Relaxed crystal structures

HoV6Sn6 (P6/mmm), relaxed in r2SCAN:
{"group": "P6/mmm", "cell": {"a": 5.469, "c": 9.212}, "sites": [["Ho", "1a", 0, 0, 0], ["V", "6i", 0.5, 0, 0.2484], ["Sn", "2c", "1/3", "2/3", 0], ["Sn", "2d", "1/3", "2/3", 0.5], ["Sn", "2e", 0, 0, 0.3286]]}

TiV2B4 (Immm), relaxed in r2SCAN:
{"group": "Immm", "cell": {"a": 3.097, "b": 13.25, "c": 2.99}, "sites": [["Ti", "2c", 0.5, 0.5, 0], ["V", "4g", 0, 0.1882, 0], ["B", "4g", 0, 0.3623, 0], ["B", "4h", 0, 0.4335, 0.5]]}

ScV3B8 (P6/mmm), relaxed in r2SCAN:
{"group": "P6/mmm", "cell": {"a": 3.011, "c": 12.604}, "sites": [["Sc", "1a", 0, 0, 0], ["V", "2e", 0, 0, 0.2643], ["V", "1b", 0, 0, 0.5], ["B", "4h", "1/3", "2/3", 0.1414], ["B", "4h", "1/3", "2/3", 0.3809]]}

NbVB2 (Amm2), relaxed in r2SCAN:
{"group": "Amm2", "cell": {"a": 3.066, "b": 3.178, "c": 8.426}, "sites": [["Nb", "2a", 0, 0, 0.149], ["V", "2b", 0.5, 0, 0.8571], ["B", "2a", 0, 0, 0.4361], ["B", "2b", 0.5, 0, 0.553]]}

CrV3N4 (P-6m2), relaxed in r2SCAN:
{"group": "P-6m2", "cell": {"a": 5.429, "c": 2.612}, "sites": [["Cr", "1a", 0, 0, 0], ["V", "3j", 0.5, 0.5, 0], ["N", "1f", "2/3", "1/3", 0.5], ["N", "3k", 0.1658, 0.8342, 0.5]]}

CrN (P-6m2), no spin, relaxed in r2SCAN:
{"group": "P-6m2", "cell": {"a": 2.662, "c": 2.58}, "sites": [["Cr", "1a", 0, 0, 0], ["N", "1d", "1/3", "2/3", 0.5]]}

V5MoN6 (P-62m), relaxed in r2SCAN:
{"group": "P-62m", "cell": {"a": 4.773, "c": 5.321}, "sites": [["Mo", "1a", 0, 0, 0], ["V", "1b", 0, 0, 0.5], ["V", "2c", "1/3", "2/3", 0], ["V", "2d", "1/3", "2/3", 0.5], ["N", "6i", 0.3384, 0, 0.2527]]}

VMoN2 (P-6m2), relaxed in r2SCAN:
{"group": "P-6m2", "cell": {"a": 2.808, "c": 5.451}, "sites": [["V", "1a", 0, 0, 0], ["Mo", "1b", 0, 0, 0.5], ["N", "2h", "1/3", "2/3", 0.2412]]}

V3MoN4 (P-6m2), relaxed in r2SCAN:
{"group": "P-6m2", "cell": {"a": 5.538, "c": 2.678}, "sites": [["Mo", "1a", 0, 0, 0], ["V", "3j", 0.5009, 0.4991, 0], ["N", "1f", "2/3", "1/3", 0.5], ["N", "3k", 0.1712, 0.8288, 0.5]]}

V3WN4 (P-6m2), relaxed in r2SCAN:
{"group": "P-6m2", "cell": {"a": 5.54, "c": 2.689}, "sites": [["W", "1a", 0, 0, 0], ["V", "3j", 0.5017, 0.4983, 0], ["N", "1f", "2/3", "1/3", 0.5], ["N", "3k", 0.1695, 0.8305, 0.5]]}

V6ON5 (P-62m), relaxed in r2SCAN:
{"group": "P-62m", "cell": {"a": 4.728, "c": 5.279}, "sites": [["O", "1a", 0, 0, 0], ["N", "1b", 0, 0, 0.5], ["N", "2c", "1/3", "2/3", 0], ["N", "2d", "1/3", "2/3", 0.5], ["V", "6i", 0.3369, 0, 0.2524]]}

V6ON5 (P-62m), relaxed in PBEsol:
{"group": "P-62m", "cell": {"a": 4.699, "c": 5.251}, "sites": [["O", "1a", 0, 0, 0], ["N", "1b", 0, 0, 0.5], ["N", "2c", "1/3", "2/3", 0], ["N", "2d", "1/3", "2/3", 0.5], ["V", "6i", 0.3365, 0, 0.2522]]}

V2CrFe (Fm-3m), relaxed in PBEsol:
{"group": "Fm-3m", "cell": {"a": 5.696}, "sites": [["Cr", "4a", 0, 0, 0], ["Fe", "4b", 0.5, 0.5, 0.5], ["V", "8c", 0.25, 0.25, 0.25]]}

V2MoN3 (P-62m), relaxed in r2SCAN:
{"group": "P-62m", "cell": {"a": 4.814, "c": 2.695}, "sites": [["Mo", "1a", 0, 0, 0], ["V", "2c", "1/3", "2/3", 0], ["N", "3g", 0.3434, 0, 0.5]]}

V3MoN4 (Fmm2), relaxed in r2SCAN:
{"group": "Fmm2", "cell": {"a": 5.541, "b": 5.353, "c": 9.595}, "sites": [["Mo", "4a", 0, 0, 0], ["V", "4a", 0, 0, 0.4992], ["V", "8d", 0.2491, 0, 0.2487], ["N", "8c", 0, 0.252, 0.1681], ["N", "8b", 0.25, 0.25, 0.4134]]}

V3MoN4 (P63/mmc), relaxed in r2SCAN:
{"group": "P6_3/mmc", "cell": {"a": 2.793, "c": 21.356}, "sites": [["V", "2a", 0, 0, 0], ["V", "4e", 0, 0, 0.1217], ["Mo", "2b", 0, 0, 0.25], ["N", "4f", "1/3", "2/3", 0.0628], ["N", "4f", "1/3", "2/3", 0.1848]]}

V3MoN4 (P-4m2), relaxed in r2SCAN:
{"group": "P-4m2", "cell": {"a": 4.152, "c": 4.304}, "sites": [["V", "1a", 0, 0, 0], ["V", "2g", 0, 0.5, 0.4499], ["Mo", "1b", 0.5, 0.5, 0], ["N", "1c", 0.5, 0.5, 0.5], ["N", "1d", 0, 0, 0.5], ["N", "2g", 0, 0.5, 0.9667]]}
